Relaxed structures: amorphous Si43.5Al40.5Y16 oxynitride with 25% N

A learned potential made each cell by melting and quenching, and set its density. DFT then relaxed only the atoms.

A cell of the glass (Al13N12O37Si14Y5), relaxed in r2SCAN:
81
Lattice="10.0349 0 0 0 10.0349 0 0 0 10.0349" pbc="T T T"
O 10.007 2.078 0.147
Si 6.692 6.967 0.135
O 9.823 7.88 0.081
O 2.435 0.995 0.163
O 8.292 3.899 0.239
O 2.385 7.744 0.215
O 5.51 3.38 0.256
Si 0.97 6.878 0.422
O 5.037 7.266 0.41
Si 2.713 9.461 0.581
Al 6.831 4.129 1.217
Al 1.081 1.39 1.427
O 6.903 5.906 1.353
O 7.792 0.41 1.704
Y 10.026 4.165 1.725
O 3.88 9.218 1.696
O 1.375 9.621 1.721
N 2.086 3.144 1.779
O 0.793 6.319 1.928
Si 4.736 7.885 2.006
N 7.321 3.156 2.706
O 6.066 8.504 2.672
Si 8.083 1.631 2.841
N 9.823 1.85 2.849
O 4.1 6.753 2.915
Si 7.409 9.371 2.92
O 8.427 8.093 3.171
Si 2.87 3.37 3.28
Y 0.611 8.216 3.345
O 4.475 3.429 3.608
O 0.17 4.152 3.981
O 2.484 4.871 4.006
N 7.58 0.533 4.128
Al 6.229 3.792 4.071
Si 0.473 2.532 4.248
O 6.727 5.463 4.32
Al 7.902 6.718 4.346
N 2.174 2.216 4.443
Al 3.723 6.269 4.589
O 9.672 6.458 4.558
Si 0.991 5.452 4.818
O 2.017 6.93 4.888
O 4.307 7.821 5.449
O 6.152 2.744 5.512
N 0.735 9.177 5.496
O 7.517 7.837 5.732
Al 1.501 0.795 5.816
N 10.023 2.08 5.842
Y 3.959 2.688 6.002
O 4.241 5.08 6.044
Al 2.556 8.377 6.076
Y 7.611 1.364 6.153
Al 9.261 8.427 6.33
N 0.975 4.867 6.411
Al 5.807 8.108 6.407
N 3.093 0.196 6.542
Si 0.589 3.31 6.961
N 5.832 9.72 7.337
O 9.732 7.168 7.457
O 1.977 2.779 7.635
Si 4.835 5.343 7.553
O 2.448 7.356 7.572
Al 1.113 6.157 7.697
O 5.248 6.935 7.717
Si 4.251 0.255 7.809
O 8.528 9.348 7.762
O 5.907 4.145 7.855
O 9.369 3.363 7.994
N 4.526 1.91 8.254
Al 7.085 9.91 8.715
N 7.345 1.783 8.802
Si 5.883 2.765 8.808
O 3.725 5.338 8.766
Al 8.705 7.751 8.809
O 7.543 6.409 8.928
Al 3.717 7.318 8.924
O 3.78 9.237 9.072
Si 8.767 2.672 9.322
O 1.046 5.606 9.427
Y 2.99 3.126 9.616
O 7.199 8.568 9.904

A cell of the glass (Al13N12O37Si14Y5), relaxed in r2SCAN:
81
Lattice="10.0349 0 0 0 10.0349 0 0 0 10.0349" pbc="T T T"
O 1.221 4.233 0.026
O 5.949 2.573 0.071
O 8.603 2.816 0.097
Si 7.192 3.685 0.092
O 9.835 0.038 0.192
Al 8.464 8.746 0.387
O 5.005 0.198 0.549
O 2.748 2.362 0.59
O 4.568 6.38 0.595
Si 6.363 1.036 0.657
O 1.983 6.942 0.959
Al 3.508 0.809 1.215
O 2.254 9.554 1.247
Si 1.996 3.626 1.295
O 7.152 4.263 1.602
Si 3.298 6.303 1.618
O 7.721 8.035 1.777
O 7.14 1.47 2.034
N 3.083 4.681 2.12
Y 8.674 2.996 2.634
O 0.991 3.282 2.555
Y 5.158 3.291 2.681
Al 2.031 8.481 2.706
N 4.149 1.403 2.794
O 3.478 7.308 2.909
Si 7.605 7.367 3.231
O 0.668 7.545 3.229
Al 2.064 4.276 3.727
N 6.164 6.457 3.718
N 8.589 5.942 3.815
O 2.392 9.719 3.894
Si 3.9 0.274 4.023
O 6.96 3.636 4.247
O 8.179 8.476 4.234
Al 4.659 7.336 4.324
O 3.514 3.583 4.426
Si 0.078 6.581 4.366
N 4.961 9.095 4.532
Si 7.133 5.333 4.554
N 0.993 5.158 4.827
O 9.309 2.47 5.024
O 7.199 0.782 5.251
O 4.336 1.34 5.419
Al 7.629 2.438 5.537
O 3.959 6.275 5.55
Al 8.357 9.461 5.596
Si 3.592 2.737 5.795
Al 5.698 0.012 5.869
N 0.193 7.206 6.01
O 0 10.005 5.995
Al 0.354 1.689 6.19
O 2.034 2.357 6.237
O 6.888 5.293 6.185
Si 0.812 5.616 6.473
O 2.711 9.21 6.613
Al 1.044 8.692 6.683
Si 3.73 5.446 6.896
N 4.304 3.751 6.979
N 7.499 8.809 7.036
O 7.094 2.686 7.121
Al 6.15 4.083 7.4
O 9.672 5.181 7.546
N 2.158 5.375 7.503
N 5.151 10 7.63
Y 7.985 6.676 7.685
Si 3.567 9.53 7.931
O 0.095 1.852 7.979
O 4.809 6.023 8.022
Si 6.545 9.332 8.303
O 1.01 8.425 8.448
Y 2.074 2.935 8.461
O 2.639 0.562 8.837
O 6.933 4.712 8.906
O 3.631 8.195 8.926
O 6.241 7.864 9.112
Al 8.983 1.317 9.242
Si 4.798 7.13 9.218
Y 0.825 6.32 9.294
N 7.422 0.194 9.549
O 8.938 7.304 9.543
Al 1.426 9.552 9.71

A cell of the glass (Al13N12O35Si13Y5), relaxed in r2SCAN:
78
Lattice="9.8988 0 0 0 9.8988 0 0 0 9.8988" pbc="T T T"
Al 6.581 7.795 0.008
Si 0.519 7.539 0.374
O 4.892 7.878 0.35
O 0.192 3.203 0.55
N 2.181 6.976 0.465
Si 3.377 8.283 0.619
O 2.736 4.13 0.815
N 7.889 0.665 0.905
Y 4.214 2.625 0.866
O 7.713 7.892 1.296
O 6.132 5.487 1.437
Si 2.371 5.58 1.516
N 0.326 8.83 1.546
Y 8.263 2.71 1.691
O 2.444 1.622 1.841
Si 8.501 9.211 1.837
Al 1.357 3.112 1.853
O 3.21 8.761 2.226
O 3.706 6.108 2.312
Al 1.727 9.866 2.343
N 1.242 4.904 2.574
Si 5.15 5.453 2.721
O 0.217 2.25 3.017
O 4.938 3.806 2.97
O 8.442 4.473 3.171
Si 9.837 5.29 3.54
N 8.203 9.403 3.516
O 9.587 6.839 3.715
O 7.071 2.293 3.79
Al 3.97 7.8 3.785
N 5.42 6.471 4.011
O 1.386 0.027 4.131
Al 5.622 3.117 4.484
Al 8.507 7.914 4.534
O 4.492 9.338 4.501
Al 7.734 0.823 4.617
Al 0.645 1.593 4.576
Al 8.249 3.588 4.761
O 2.579 7.334 4.804
O 9.891 4.498 5.051
Al 1.364 8.56 5.303
Si 6.142 5.985 5.502
N 8.975 1.918 5.593
N 4.555 2.117 5.646
N 6.652 4.276 5.561
Si 4.999 0.357 5.697
O 1.759 2.315 5.696
O 7.499 6.925 5.69
O 6.59 0.429 5.822
O 9.575 8.451 5.855
Si 3.128 2.645 6.472
Al 0.952 4.425 6.54
O 2.775 4.248 6.716
O 5.058 6.239 6.661
O 2.098 8.748 6.881
Y 3.01 6.69 6.958
O 4.522 9.649 7.134
O 0.821 6.035 7.166
Si 9.303 1.923 7.298
Y 8.803 7.257 7.584
Y 6.175 3.071 7.742
O 9.717 3.544 7.677
O 0.548 1.013 7.87
O 3.347 1.956 7.982
O 7.889 1.578 8.092
Al 1.464 9.531 8.293
Si 4.157 0.539 8.492
O 7.202 8.949 8.69
O 6.864 6.345 8.946
O 0.291 8.367 8.868
N 5.535 1.238 9.24
Si 7.171 0.574 9.287
O 5.103 4.22 9.262
Al 9.386 4.371 9.387
N 2.986 9.578 9.421
N 7.629 3.871 9.605
Si 6.444 5.024 9.805
O 9.618 6.117 9.821

A cell of the glass (Al13N12O37Si14Y5), relaxed in r2SCAN:
81
Lattice="10.0349 0 0 0 10.0349 0 0 0 10.0349" pbc="T T T"
N 5.303 7.459 0.307
Si 4.587 5.919 0.429
O 1.257 8.096 0.53
N 0.363 5.249 0.571
O 7.548 4.753 0.764
Si 5.218 1.722 0.866
O 5.164 0.077 0.951
O 8.391 0.129 1.107
O 3.548 2.013 1.093
O 0.534 2.336 1.082
O 7.896 7.548 1.637
O 4.889 5.268 1.875
Si 1.458 8.252 2.112
O 5.921 2.438 2.169
Si 8.441 9.031 2.26
Al 0.648 5.457 2.374
O 2.789 9.211 2.364
Al 2.909 0.952 2.554
O 1.89 6.724 2.639
Si 0.564 2.59 2.677
O 1.578 3.962 2.727
Y 7.017 5.602 2.775
Y 5.048 8.736 2.832
N 0.052 8.927 2.896
O 9.085 2.797 3.331
N 7.192 9.286 3.423
O 4.43 0.843 3.513
N 1.37 1.344 3.476
Si 5.39 2.173 3.704
O 9.567 5.515 3.682
O 5.227 6.718 3.975
Y 3.277 5.103 4.071
Si 0.513 0.016 4.176
O 4.542 3.39 4.302
O 7.282 4.369 4.598
N 6.772 1.795 4.698
Si 8.126 2.93 4.655
Si 7.513 0.19 4.755
N 9.181 0.373 5.15
O 1.565 9.321 5.192
Al 0.373 5.346 5.324
O 1.454 6.75 5.44
O 1.788 4.093 5.485
Si 5.18 7.081 5.598
O 4.568 8.588 5.557
O 8.926 2.994 6.029
Al 7.443 5.158 6.246
O 4.205 5.89 6.241
O 3.362 1.304 6.319
O 6.579 6.705 6.272
Si 1.25 8.109 6.305
O 7.148 9.738 6.307
N 9.122 5.577 6.548
Al 2.41 2.846 6.629
Al 3.521 9.589 6.679
Si 8.793 9.835 6.812
N 9.663 8.359 6.98
Y 5.462 1.736 7.195
O 6.412 4.042 7.306
O 2.406 8.48 7.363
Al 4.772 4.821 7.537
Al 9.434 2.638 7.677
O 3.773 3.42 7.651
Si 9.417 6.77 7.674
O 1.155 2.786 7.926
N 8.754 0.981 8.049
O 4.606 9.92 8.091
O 0.91 6.439 8.175
O 8.638 3.759 8.897
N 8.361 6.516 9.019
O 6.984 9.113 9.2
Al 6.788 3.835 9.281
O 5.317 4.987 9.261
N 6.229 2.061 9.536
Al 5.224 9.109 9.495
Al 7.802 0.63 9.576
Al 1.461 6.576 9.779
Si 8.894 5.129 9.87
Y 1.923 3.402 9.973
O 3.013 5.701 10.01
Al 7.228 7.545 9.988

A cell of the glass (Al13N12O37Si14Y5), relaxed in r2SCAN:
81
Lattice="10.0349 0 0 0 10.0349 0 0 0 10.0349" pbc="T T T"
Si 1.211 5.302 0.026
O 1.293 6.941 0.026
N 8.014 2.869 0.128
Si 2.745 0.876 0.298
O 4.19 0.047 0.373
N 1.416 9.638 0.407
O 7.382 9.887 0.5
Al 8.393 5.948 0.723
O 5.334 2.573 0.821
Y 3.808 4.242 0.833
Al 4.093 8.328 1.008
N 2.505 2.155 1.323
O 8.297 7.558 1.406
O 1.771 4.967 1.512
O 4.187 6.479 1.627
Si 7.362 8.853 1.715
Si 8.48 3.159 1.851
O 5.775 8.23 1.865
O 9.895 2.277 2.035
N 8.745 4.858 2.321
Al 1.381 9.078 2.253
Si 5.574 2.409 2.428
O 3.071 8.647 2.413
Si 1.451 2.089 2.642
N 7.234 2.464 2.748
O 6.364 5.666 2.718
Si 5.286 6.852 2.784
O 4.549 3.562 2.978
O 1.465 0.518 3.241
O 0.391 7.922 3.163
N 7.808 9.504 3.221
O 5.252 1.03 3.316
Y 1.07 5.741 3.409
Si 7.701 5.338 3.62
Al 7.066 1.009 3.835
N 1.906 3.074 3.97
Al 8.936 8.355 4.025
Y 3.509 9.804 4.28
O 3.108 5.514 4.392
O 7.943 6.847 4.411
N 5.086 7.322 4.431
Al 3.629 3.771 4.504
O 7.474 4.343 4.814
O 0.322 4.892 5.155
Si 0.87 3.374 5.344
Si 3.638 6.797 5.292
O 2.679 8.086 5.277
O 9.614 2.413 5.477
N 7.034 1.509 5.701
Al 6.525 7.294 5.656
O 9.068 8.993 5.67
Al 8.11 3.174 5.917
N 4.777 3.448 5.983
O 4.374 0.698 6.174
Si 5.446 1.955 6.386
Al 7.748 9.987 6.504
O 1.879 3.215 6.595
O 6.42 8.794 6.628
O 3.927 6.22 6.762
O 6.448 5.96 6.873
Al 4.96 4.863 7.193
Al 9.6 8.383 7.277
O 8.806 6.862 7.441
N 8.108 4.022 7.628
Si 7.75 5.729 7.895
O 1.168 8.511 7.907
O 5.832 1.678 8.049
O 8.727 9.829 7.976
Y 4.655 9.753 8.135
Al 1.869 2.855 8.258
O 2.813 1.399 8.75
O 0.187 2.484 8.742
O 5.123 4.211 8.848
Si 9.053 3.625 9
O 2.244 4.395 9.143
O 3.448 8.076 9.302
Si 1.806 8.286 9.347
Al 6.244 2.905 9.355
O 7.24 5.959 9.426
N 9.667 5.008 9.73
Y 9.226 0.708 9.869

A cell of the glass (Al13N13O37Si14Y6), relaxed in r2SCAN:
83
Lattice="10.1346 0 0 0 10.1346 0 0 0 10.1346" pbc="T T T"
Si 3.984 6.548 0.098
O 6.913 0.377 0.213
O 9.708 6.714 0.252
O 6.094 2.931 0.408
Si 6.346 4.518 0.433
N 2.407 5.906 0.4
O 3.038 3.272 0.649
Al 1.184 7.439 0.584
O 4.011 0.769 0.888
Si 10.047 1.221 0.858
Al 5.289 9.73 0.875
O 8.927 2.447 0.965
Al 7.265 1.787 1.166
Y 9.57 4.666 1.296
O 4.36 7.619 1.265
O 9.456 9.972 1.429
Al 2.892 1.809 1.616
O 1.207 1.51 1.74
O 6.899 4.912 1.949
Al 2.869 4.357 2.084
O 0.89 7.852 2.323
N 5.981 9.201 2.451
O 4.344 5.124 2.717
Al 5.09 7.747 2.947
Al 9.869 9.149 2.895
N 7.266 1.514 2.98
N 1.233 4.779 3.039
O 3.357 2.682 3.061
Si 5.864 5.013 3.343
Si 6.895 10.045 3.547
O 9.088 3.566 3.909
O 5.985 6.535 3.94
O 8.331 9.208 3.895
Si 7.662 2.681 4.161
Y 1.863 7.031 4.2
O 3.875 8.274 4.21
Si 0.563 3.834 4.341
N 6.388 3.809 4.435
O 0.681 9.422 4.378
Si 3.032 2.358 4.63
N 1.289 2.371 4.803
N 3.214 0.701 5.015
N 5.971 10.046 5.079
Al 1.394 0.613 5.242
Si 4.3 9.588 5.225
O 7.856 1.727 5.511
N 3.7 3.596 5.561
O 0.353 7.256 5.775
N 0.865 4.648 5.938
Al 5.494 3.513 6.085
O 3.194 6.083 6.079
Y 9.173 9.064 6.112
Si 6.602 0.98 6.348
Si 2.638 4.559 6.449
O 4.116 8.846 6.715
O 0.518 0.454 6.798
Si 0.184 6.003 6.818
Y 5.055 6.828 6.831
N 5.579 2.018 7.135
O 6.237 4.879 7.171
O 7.42 10.064 7.333
N 8.74 6.093 7.448
O 8.535 3.388 7.576
Y 0.355 2.652 7.695
Si 7.773 4.754 7.871
N 2.65 3.947 8.064
O 1.19 6.121 8.116
O 9.743 8.665 8.246
O 2.656 0.463 8.297
Al 3.504 9.017 8.516
Al 0.955 9.84 8.55
O 4.022 7.223 8.735
Al 8.837 7.3 8.931
Al 6.823 9.51 8.898
Y 4.098 2.068 8.955
O 7.183 7.833 8.993
Si 1.796 4.952 9.168
O 5.053 9.551 9.186
O 0.216 1.101 9.39
O 0.503 4.069 9.648
O 7.587 4.874 9.559
O 1.905 8.641 9.593
O 5.064 5.341 10.097
